Relaxed surfaces of Nd2LiRuO6 (P21/c)

Miller indices refer to the conventional cell with roughly a = 5.4 Å, b = 5.7 Å, c = 9.4 Å, beta = 124.8°. A slab's termination, or an adsorbate's site, needn't be the most stable one. Unless it was free, the lattice is the bulk crystal's, which may come from another functional.

A (011) slab (12 Li, 24 Nd, 72 O and 12 Ru atoms), relaxed in r2SCAN:
120
Lattice="10.8473 0 0 -5.3622 9.6107 0 0 0 29.3317" pbc="T T F"
Li 2.808 4.633 8.189
Li 0.297 9.5 8.359
O 1.537 8.152 8.627
O -3.736 8.642 8.712
O 6.105 1.616 8.756
O 0.442 1.696 8.829
Nd 5.687 6.694 8.807
O 3.79 3.313 9.012
O 1.153 4.438 9.008
O 6.359 4.463 9.014
O -2.356 6.357 9.046
O -1.607 3.505 9.096
O 3.429 6.18 9.099
Nd 8.375 1.352 9.332
Nd -0.051 6.367 9.251
Nd 2.664 1.309 9.423
O 4.294 8.778 9.353
O -1.103 8.892 9.404
Ru 5.482 3.028 9.905
Ru 0.034 3.112 9.955
Ru 2.779 7.798 10.043
Ru -2.669 7.948 10.092
Nd 8.021 4.801 10.848
O 6.614 6.979 10.827
O 7.078 2.65 11.046
Nd 2.794 4.775 11.027
O 1.333 6.849 10.959
O 2.312 9.443 11.01
O 4.472 1.773 11.135
O 1.622 2.707 11.13
O -0.965 1.835 11.17
O -0.439 4.627 11.202
O -3.115 9.478 11.231
O 5.056 4.434 11.285
O -1.496 7.215 11.523
Nd 5.383 9.214 11.529
O 3.874 7.232 11.605
Nd 0.024 9.26 11.568
Li 8.177 1.37 12.395
Li 5.511 6.177 12.398
Li 2.746 1.344 12.468
Li 0.111 6.175 12.468
Nd 0.113 3.193 13.141
O 7.204 5.143 13.102
Nd 5.572 3.137 13.173
O 1.76 5.113 13.153
O 0.589 7.866 13.441
O 6.012 7.868 13.424
O 3.872 0.018 13.61
O 9.286 0.015 13.567
O 6.47 0.939 13.573
O 1.019 0.983 13.594
O 3.277 2.854 13.686
O 8.669 2.875 13.659
Nd -2.529 7.492 13.771
Nd 2.88 7.487 13.806
O -1.051 5.408 14.018
O 4.356 5.382 14.002
Ru 8.195 4.484 14.646
Ru 5.518 9.285 14.647
Ru 2.777 4.452 14.686
Ru 0.092 9.262 14.686
O 1.176 3.528 15.314
O 6.616 3.554 15.33
Nd 8.092 1.449 15.526
Nd 2.655 1.445 15.561
O -3.152 6.082 15.646
O 2.303 6.061 15.673
O -0.894 7.953 15.738
O -3.746 8.919 15.722
O 4.502 7.997 15.759
O 1.687 8.921 15.765
O -0.464 1.07 15.891
O 4.961 1.068 15.909
O -1.635 3.824 16.179
O 3.769 3.793 16.23
Nd 0.012 5.743 16.192
Nd 5.401 5.799 16.16
Li 0.015 2.762 16.865
Li 5.461 2.759 16.934
Li -2.621 7.592 16.864
Li 2.796 7.566 16.937
O 7.099 1.705 17.727
O 1.622 1.721 17.809
Nd 0.227 9.334 17.804
Nd 5.586 9.287 17.765
O 5.917 4.502 18.047
O 0.564 4.31 18.13
O -2.122 9.069 18.101
O -1.497 6.23 18.202
O 1.091 7.102 18.162
O 6.501 7.164 18.197
Nd 8.178 4.161 18.305
O 3.894 6.286 18.286
O 3.298 9.104 18.322
O 9.64 2.087 18.373
O 4.358 1.957 18.505
Nd 2.952 4.135 18.485
Ru 2.795 0.989 19.24
Ru 8.193 1.138 19.289
Ru 0.092 5.825 19.378
Ru 5.49 5.908 19.427
O 1.229 0.044 19.928
Nd -2.539 7.627 19.909
O 6.679 0.159 19.979
Nd 2.597 7.585 20.001
Nd 0.176 2.57 20.081
O 7.543 2.756 20.234
O 1.732 5.432 20.236
O 2.481 2.579 20.286
O -1.028 4.499 20.325
O 4.613 4.474 20.318
O 7.182 5.623 20.32
Nd 5.285 2.243 20.526
O -0.316 7.241 20.503
O 3.861 0.294 20.62
O 4.868 7.321 20.576
O 9.436 0.784 20.705
Li 5.313 9.047 20.973
Li 8.165 4.303 21.144

A (011) slab (12 Li, 24 Nd, 72 O and 12 Ru atoms), relaxed in r2SCAN with the first 40 atoms held:
120
Lattice="10.8473 0 0 -5.3622 9.6107 0 0 0 28.5773" pbc="T T F"
O 1.771 5.142 12.364
O 7.194 5.142 12.364
Nd 0.13 3.161 12.454
Nd 5.553 3.161 12.454
O 0.575 7.858 12.666
O 5.999 7.858 12.666
O 3.865 0.023 12.838
O 9.289 0.023 12.838
O 1.033 0.952 12.822
O 6.457 0.952 12.822
O 3.257 2.869 12.913
O 8.68 2.869 12.913
Nd -2.552 7.502 13.077
Nd 2.872 7.502 13.077
O -1.061 5.393 13.258
O 4.363 5.393 13.258
Ru 2.773 4.468 13.911
Ru 8.197 4.468 13.911
Ru 0.092 9.273 13.911
Ru 5.516 9.273 13.911
O 1.184 3.542 14.565
O 6.608 3.542 14.565
Nd 2.674 1.433 14.746
Nd 8.098 1.433 14.746
O -3.134 6.067 14.91
O 2.29 6.067 14.91
O -0.91 7.984 15.001
O 4.513 7.984 15.001
O -3.742 8.912 14.985
O 1.682 8.912 14.985
O -0.453 1.077 15.157
O 4.971 1.077 15.157
Nd -0.007 5.775 15.369
Nd 5.417 5.775 15.369
O -1.648 3.793 15.459
O 3.776 3.793 15.459
Li 0.061 2.753 16.213
Li 5.485 2.753 16.213
Li -2.62 7.559 16.213
Li 2.804 7.559 16.213
O -3.673 8.574 7.882
O 1.751 8.574 7.882
Nd 0.153 6.79 7.992
Nd 5.576 6.791 7.992
O 0.48 1.773 8.07
O 5.903 1.773 8.07
O -2.097 6.357 8.323
O 3.326 6.357 8.324
O -1.705 3.407 8.366
O 3.719 3.407 8.366
O 0.848 4.56 8.353
O 6.271 4.56 8.354
Nd 2.751 1.31 8.596
Nd 8.176 1.31 8.596
O -1.069 8.836 8.686
O 4.355 8.836 8.686
Ru -0.021 3.123 9.19
Ru 5.403 3.122 9.189
Ru -2.644 7.911 9.322
Ru 2.779 7.911 9.322
O 1.152 6.966 9.992
O 6.576 6.966 9.992
Nd 2.666 4.84 10.071
Nd 8.089 4.84 10.071
O 1.607 2.717 10.334
O 7.03 2.717 10.334
O -0.976 1.796 10.403
O 4.448 1.797 10.403
O -3.121 9.507 10.386
O 2.302 9.507 10.386
O -0.511 4.447 10.613
O 4.913 4.447 10.613
Nd -0.009 9.246 10.772
Nd 5.415 9.246 10.772
O -1.639 7.228 10.899
O 3.785 7.228 10.9
Li 0.01 6.168 11.545
Li 5.434 6.168 11.545
Li 2.754 1.422 11.587
Li 8.178 1.422 11.588
Nd 0.188 9.315 16.996
Nd 5.612 9.316 16.996
O 1.592 1.727 17.104
O 7.016 1.727 17.104
O 0.504 4.391 17.421
O 5.928 4.391 17.421
O -1.501 6.259 17.519
O 3.923 6.259 17.519
O 1.082 7.116 17.464
O 6.506 7.116 17.464
O -2.126 9.084 17.463
O 3.298 9.084 17.463
O 4.244 2.051 17.624
O 9.667 2.051 17.624
Nd 2.842 4.144 17.57
Nd 8.266 4.144 17.57
Ru 2.794 1.078 18.536
Ru 8.218 1.078 18.536
Ru 0.074 5.885 18.673
Ru 5.497 5.885 18.673
Nd -2.695 7.649 19.186
Nd 2.729 7.649 19.186
O 1.239 0.066 19.277
O 6.662 0.066 19.277
Nd 0.088 2.473 19.394
Nd 5.512 2.473 19.393
O 2.354 2.767 19.547
O 7.778 2.766 19.547
O 1.741 5.559 19.597
O 7.165 5.559 19.597
O -0.936 4.54 19.658
O 4.487 4.54 19.658
O -0.46 7.31 19.835
O 4.964 7.31 19.835
O 3.984 0.598 19.952
O 9.407 0.598 19.952
Li -0.062 9.017 20.278
Li 5.362 9.017 20.278
Li 2.828 4.333 20.428
Li 8.252 4.333 20.428

A (10-2) slab (12 Li, 24 Nd, 72 O and 12 Ru atoms), relaxed in r2SCAN:
120
Lattice="11.0658 0 0 5.1102 9.8151 0 0 0 28.777" pbc="T T F"
Li 2.844 1.539 8.125
Li 8.215 1.803 8.11
O 9.944 2.346 8.449
O 4.176 2.756 8.484
O 6.814 7.39 8.645
O 12.199 7.634 8.6
O 7.043 2.978 8.878
O 11.461 4.793 8.874
O 15.041 7.898 8.914
O 8.387 9.781 8.922
Nd 2.688 4.505 9.224
Nd 7.692 5.244 9.24
Nd 10.723 0.24 9.258
O 8.17 0.26 9.269
O 1.488 2.242 9.263
Nd 10.675 9.311 9.274
O 5.245 5.09 9.379
O 9.435 7.187 9.388
Ru 10.916 3.251 9.803
Ru 5.39 3.218 9.861
Ru 7.864 8.198 9.922
Ru 13.433 8.162 9.861
O 9.359 4.2 10.532
O 5.515 1.409 10.609
O 13.599 6.344 10.629
O 6.342 9.181 10.702
Nd 11.053 6.193 10.917
Nd 5.052 6.951 10.966
Nd 2.921 1.316 11.111
O 10.444 1.735 11.061
Nd 8.062 1.984 11.074
O 3.822 3.527 11.068
O 7.424 6.65 11.13
O 11.862 8.458 11.114
O 6.596 3.837 11.35
O 12.03 4.003 11.309
O 14.641 8.836 11.358
O 9.017 8.987 11.399
Li 8.09 4.89 12.3
Li 13.609 4.949 12.294
Li 5.113 9.799 12.306
Li 10.625 9.812 12.303
O 9.662 6.022 12.848
O 7.233 0.851 12.931
O 4.288 5.766 12.872
O 1.525 1.143 12.958
O 4.286 1.362 13.331
Nd 11.094 2.961 13.253
O 8.703 3.188 13.301
Nd 5.182 3.587 13.27
O 12.381 6.221 13.265
Nd 8.117 7.825 13.289
O 5.717 8.101 13.301
Nd 13.25 8.474 13.271
O 9.854 0.714 13.817
O 2.616 3.524 13.81
O 6.881 5.591 13.806
O 10.701 8.41 13.811
Ru 10.796 6.526 14.338
Ru 8.235 1.635 14.412
Ru 2.692 1.658 14.437
Ru 5.252 6.549 14.363
O 6.606 2.593 14.969
O 10.872 4.661 14.965
O 14.699 7.47 14.958
O 7.897 9.59 14.964
O 9.202 6.822 15.444
O 7.771 0.083 15.474
Nd 5.371 0.359 15.486
O 1.107 1.964 15.51
Nd 8.306 4.597 15.505
O 4.785 4.997 15.474
Nd 13.459 5.223 15.522
Nd 5.349 9.526 15.504
O 11.962 7.042 15.817
O 6.255 7.333 15.844
O 3.826 2.162 15.928
O 9.2 2.418 15.903
Li 10.944 3.236 16.482
Li 5.397 3.294 16.475
Li 7.973 8.187 16.472
Li 13.485 8.2 16.469
O 6.891 4.347 17.425
O 9.581 9.012 17.376
O 15.023 9.164 17.417
O 12.523 4.181 17.466
O 6.064 1.535 17.645
O 9.665 4.658 17.707
Nd 5.426 6.201 17.701
O 14.109 6.449 17.715
Nd 10.567 6.868 17.664
O 6.736 9.542 17.661
Nd 8.435 1.233 17.81
Nd 2.435 1.992 17.859
O 10.954 1.84 18.146
O 12.256 8.818 18.074
O 4.129 3.984 18.243
O 7.973 6.775 18.166
Ru 0.054 0.022 18.914
Ru 8.098 4.966 18.914
Ru 10.734 9.801 18.853
Ru 2.572 4.934 18.972
O 4.053 0.997 19.387
O 8.242 3.094 19.396
Nd 5.796 2.941 19.535
O 12 5.942 19.512
O 5.318 7.925 19.506
Nd 13.83 7.945 19.517
Nd 7.923 8.689 19.501
Nd 10.8 3.679 19.551
O 9.513 0.286 19.861
O 2.027 3.391 19.901
O 6.444 5.207 19.897
O 10.211 8.218 19.853
O 6.674 0.795 20.13
O 1.289 0.551 20.174
O 9.312 5.428 20.291
O 3.544 5.839 20.327
Li 5.273 6.382 20.665
Li 10.644 6.645 20.651

A (100) slab (12 Li, 24 Nd, 72 O and 12 Ru atoms), relaxed in r2SCAN:
120
Lattice="11.0054 0 0 5.0172 9.7952 0 0 0 28.8768" pbc="T T F"
Li 8.33 1.518 8.171
Li 2.695 1.829 8.194
O 9.766 0.362 8.43
O 10.24 8.572 8.407
O 2.43 3.653 8.512
O 6.889 5.278 8.489
Nd 8.041 7.593 8.94
O 4.307 1.408 8.981
O 8.587 3.108 9.017
Nd 5.054 3.681 9.053
O 12.28 6.147 9.091
O 5.776 8.222 9.071
Nd 13.054 8.333 9.099
O 7.066 0.71 9.202
O 1.352 1.185 9.236
Nd 10.914 3.05 9.218
O 9.508 5.748 9.283
O 4.064 5.782 9.302
Ru 4.992 9.748 9.845
Ru 10.379 9.789 9.812
Ru 8.006 4.744 9.901
Ru 13.466 4.948 9.929
O 8.788 8.969 10.615
O 14.562 8.706 10.726
O 6.517 3.773 10.759
O 10.304 1.555 10.947
O 11.942 4.086 10.886
O 7.438 6.386 10.943
O 11.537 8.503 10.904
O 3.632 3.649 10.989
Nd 2.865 1.304 11.188
Nd 7.905 1.887 11.197
Nd 10.866 6.2 11.205
Nd 5.039 6.901 11.171
O 5.431 1.193 11.44
O 9.118 4.195 11.47
O 13.482 6.19 11.483
O 6.091 9.276 11.458
Li 5.301 3.198 12.274
Li 13.378 8.06 12.342
Li 7.807 8.188 12.261
Li 10.736 3.298 12.366
O 1.515 2.191 12.934
O 5.187 5.254 12.911
O 9.529 7.124 12.939
O 8.145 0.333 12.955
Nd 10.71 0.293 13.182
Nd 2.607 4.502 13.162
Nd 7.734 5.145 13.197
Nd 10.641 9.434 13.219
O 3.258 0.062 13.367
O 7.032 2.842 13.404
O 11.248 4.98 13.413
O 4.08 7.773 13.368
O 6.765 7.293 13.738
O 9.745 2.401 13.826
O 4.076 2.675 13.772
O 12.08 7.594 13.786
Ru 2.606 1.577 14.428
Ru 5.116 6.489 14.407
Ru 10.607 6.502 14.448
Ru 8.097 1.589 14.468
O 3.468 5.677 15.049
O 1.133 0.485 15.09
O 6.448 0.785 15.138
O 9.137 5.403 15.104
O 9.133 0.306 15.508
O 1.966 3.099 15.463
O 6.181 5.236 15.472
O 9.954 8.016 15.509
Nd 5.479 2.933 15.678
Nd 10.606 3.576 15.713
Nd 13.508 7.786 15.693
Nd 7.589 8.44 15.656
O 3.685 0.954 15.937
O 11.698 5.887 15.941
O 5.068 7.745 15.921
O 8.026 2.825 15.965
Li 10.841 0.019 16.534
Li 2.477 4.781 16.509
Li 7.912 4.878 16.602
Li 10.423 9.685 16.615
O 10.737 1.889 17.392
O 4.095 3.884 17.406
O 7.782 6.887 17.436
O 12.139 8.597 17.417
Nd 8.174 1.177 17.704
Nd 2.348 1.878 17.671
Nd 5.309 6.191 17.678
Nd 10.347 6.774 17.688
O 5.775 1.692 17.933
O 9.581 4.428 17.887
O 13.915 6.523 17.929
O 12.277 3.992 17.99
O 6.694 9.372 17.973
O 6.696 4.305 18.117
O 14.673 9.167 18.149
O 9.443 8.905 18.261
Ru 10.753 3.13 18.947
Ru 5.208 3.334 18.976
Ru 13.238 8.125 19.03
Ru 7.852 8.086 19.065
O 3.706 2.33 19.593
O 9.15 2.295 19.573
O 11.86 6.893 19.64
Nd 13.305 5.028 19.657
O 6.147 7.37 19.675
O 11.939 1.931 19.785
Nd 8.16 4.396 19.824
Nd 5.173 9.541 19.777
O 12.455 9.652 19.805
Nd 5.174 0.486 19.936
O 4.626 4.97 19.859
O 8.906 6.67 19.894
O 6.325 2.8 20.388
O 10.782 4.424 20.364
O 14.453 7.716 20.445
O 7.994 9.3 20.471
Li 10.517 6.249 20.681
Li 4.883 6.561 20.705

A (11-3) slab (8 Li, 16 Nd, 48 O and 8 Ru atoms), relaxed in r2SCAN:
80
Lattice="7.8973 0 0 -0.4055 11.0583 0 0 0 26.8004" pbc="T T F"
O 4.156 4.172 7.895
O 3.735 1.476 8.267
O -0.069 3.469 8.253
O 4.187 7.131 8.315
Nd 5.862 2.886 9.012
Nd 1.981 3.063 8.951
O 2.084 5.533 9.058
Ru 3.981 5.425 9.228
O 6.022 0.453 9.327
Li 0.076 5.233 9.308
O 1.92 10.351 9.285
Ru 4.096 0.051 9.357
Li -0.238 11.042 9.465
Nd 2.333 8.006 9.567
O 5.944 5.386 9.749
Nd 5.831 7.827 9.772
O 0.202 7.223 10.23
O 4.245 9.412 10.29
O 0.808 1.491 10.467
O 3.707 3.884 10.477
O 3.782 6.662 10.891
O 7.411 9.722 10.946
O 3.888 0.862 11.014
O 0.573 4.223 10.999
O 6.292 2.615 11.414
Nd 6.037 0.085 11.817
Li 4.204 2.643 11.946
O 1.948 8.616 11.941
Nd 1.502 10.981 11.936
Ru 0.289 2.6 11.983
Ru 0.069 8.093 11.976
Nd 6.367 5.142 12.148
O 6.097 7.55 12.119
Nd 2.449 5.146 12.15
Li 3.952 8.138 12.185
O 2.143 2.579 12.591
O 0.573 6.502 12.955
O 7.852 0.976 13.066
O 4.422 4.26 13.194
O 4.517 9.684 13.277
O 7.68 3.704 13.523
O -0.123 9.128 13.606
O 4.75 1.353 13.734
O 3.726 6.886 13.846
O 2.156 10.808 14.209
Li 0.347 5.25 14.615
Nd 1.85 8.241 14.649
O 6.099 5.838 14.681
Nd 5.83 8.246 14.652
Ru 4.23 5.295 14.824
Ru 4.01 10.788 14.817
Nd 2.797 2.406 14.864
O 2.352 4.771 14.859
Li 0.095 10.744 14.854
Nd 6.565 2.244 14.983
O 5.904 10.772 15.386
O 0.817 1.467 15.786
O 3.726 9.165 15.801
O 4.785 3.666 15.854
O 0.517 6.725 15.909
O 3.896 0.839 16.333
O 0.592 9.503 16.323
O 0.054 3.975 16.51
O 4.098 6.165 16.571
Nd 6.365 5.561 17.028
O 6.253 8.002 17.051
Nd 1.966 5.381 17.233
Li 4.537 2.345 17.335
Ru 0.608 2.279 17.444
O 6.58 1.876 17.473
O 2.379 3.036 17.515
Li 4.224 8.154 17.492
Ru 0.318 7.963 17.572
O 2.215 7.854 17.742
Nd 2.319 10.324 17.849
Nd 6.335 10.502 17.788
O 0.97 0.853 18.533
O 0.112 6.256 18.485
O 4.368 9.918 18.547
O 0.143 9.216 18.905
